Relaxed structures: I4/mmm Sr3Ti2O7(001) on R-3m SrCN2(01-12)

6 cells of Sr3Ti2O7(001) on 4 of SrCN2(01-12), with [1-10] along [01-1-1]; the film is strained by +0.4% and −4.4% in the plane and +1.6% along its normal. The learned potential PET-MAD placed the film on the substrate, for up to three pairs of terminations. DFT then relaxed up to 6 Å on each side of the interface, with the rest of the substrate held and the rest of the film rigid, and the same atoms of each slab alone.

The strained slab of I4/mmm Sr3Ti2O7(001) alone (84 O, 36 Sr and 24 Ti atoms), relaxed in r2SCAN+rVV10:
144
Lattice="0 5.533 0 -15.8087 0 0 0 0 32" pbc="T T F"
O -13.812 1.922 6.881
O -8.543 1.922 6.881
O -3.273 1.919 6.881
O -11.181 4.684 6.881
O -5.912 4.684 6.881
O -0.642 4.684 6.881
Sr -11.179 1.929 7.016
Sr -5.909 1.929 7.016
Sr -0.64 1.929 7.015
Sr -13.816 4.693 7.016
Sr -8.546 4.694 7.015
Sr -3.277 4.696 7.016
Ti -13.814 1.926 8.826
Ti -8.544 1.926 8.826
Ti -3.274 1.926 8.827
Ti -11.18 4.692 8.826
Ti -5.911 4.692 8.826
Ti -0.641 4.692 8.826
O -12.679 0.356 8.861
O -7.41 0.355 8.861
O -2.14 0.355 8.862
O -15.313 0.719 8.858
O -10.043 0.719 8.858
O -4.773 0.718 8.858
O -12.314 3.122 8.863
O -7.044 3.122 8.863
O -1.774 3.121 8.863
O -14.95 3.485 8.86
O -9.68 3.485 8.86
O -4.411 3.485 8.859
O -13.815 1.921 10.845
O -8.545 1.921 10.845
O -3.276 1.921 10.845
O -11.179 4.688 10.845
O -5.909 4.688 10.845
O -0.64 4.688 10.845
Sr -11.179 1.923 10.871
Sr -5.909 1.923 10.871
Sr -0.64 1.923 10.871
Sr -13.814 4.69 10.871
Sr -8.545 4.69 10.871
Sr -3.276 4.69 10.871
O -15.131 0.537 12.825
O -12.498 0.537 12.824
O -9.862 0.537 12.825
O -7.229 0.537 12.824
O -4.592 0.537 12.825
O -1.959 0.537 12.824
Ti -13.814 1.923 12.849
Ti -8.544 1.923 12.849
Ti -3.275 1.923 12.849
O -15.133 3.304 12.824
O -12.496 3.304 12.825
O -9.864 3.304 12.824
O -7.227 3.304 12.825
O -4.594 3.304 12.824
O -1.957 3.304 12.825
Ti -11.179 4.689 12.849
Ti -5.909 4.689 12.849
Ti -0.64 4.689 12.849
Sr -11.18 1.923 14.67
Sr -5.91 1.923 14.67
Sr -0.64 1.923 14.67
Sr -13.814 4.689 14.67
Sr -8.545 4.689 14.67
Sr -3.275 4.689 14.67
O -13.814 1.921 14.838
O -8.545 1.921 14.838
O -3.275 1.921 14.838
O -11.18 4.688 14.838
O -5.91 4.688 14.838
O -0.64 4.688 14.838
O -11.18 1.919 17.169
O -5.91 1.919 17.169
O -0.64 1.919 17.169
O -13.814 4.685 17.169
O -8.545 4.685 17.169
O -3.275 4.685 17.169
Sr -13.814 1.924 17.336
Sr -8.544 1.924 17.336
Sr -3.275 1.924 17.336
Sr -11.179 4.69 17.336
Sr -5.91 4.69 17.336
Sr -0.64 4.69 17.336
O -15.133 0.536 19.181
O -12.496 0.537 19.184
O -9.864 0.536 19.181
O -7.227 0.537 19.184
O -4.594 0.536 19.181
O -1.957 0.537 19.184
Ti -11.179 1.922 19.158
Ti -5.909 1.922 19.158
Ti -0.64 1.922 19.158
O -15.131 3.303 19.184
O -12.498 3.303 19.181
O -9.862 3.303 19.184
O -7.229 3.303 19.181
O -4.592 3.303 19.184
O -1.959 3.303 19.181
Ti -13.814 4.689 19.158
Ti -8.544 4.689 19.158
Ti -3.275 4.689 19.158
Sr -13.812 1.925 21.137
O -11.179 1.918 21.148
Sr -8.542 1.925 21.137
O -5.91 1.918 21.148
Sr -3.273 1.925 21.137
O -0.64 1.918 21.148
O -13.814 4.685 21.148
Sr -11.177 4.692 21.137
O -8.545 4.685 21.148
Sr -5.907 4.692 21.137
O -3.275 4.685 21.148
Sr -0.638 4.692 21.137
O -15.133 0.535 23.139
O -12.496 0.535 23.139
O -9.864 0.535 23.139
O -7.227 0.535 23.139
O -4.594 0.535 23.139
O -1.957 0.535 23.139
O -15.131 3.302 23.139
O -12.498 3.301 23.139
O -9.861 3.302 23.139
O -7.229 3.301 23.139
O -4.592 3.302 23.139
O -1.959 3.301 23.139
Ti -11.178 1.923 23.174
Ti -5.908 1.923 23.174
Ti -0.639 1.923 23.174
Ti -13.812 4.69 23.174
Ti -8.543 4.69 23.174
Ti -3.273 4.69 23.174
Sr -13.812 1.927 24.941
Sr -8.542 1.927 24.941
Sr -3.273 1.927 24.941
Sr -11.177 4.693 24.941
Sr -5.907 4.693 24.941
Sr -0.638 4.693 24.941
O -11.179 1.917 25.114
O -5.91 1.917 25.114
O -0.64 1.917 25.114
O -13.814 4.683 25.114
O -8.545 4.683 25.114
O -3.275 4.683 25.114
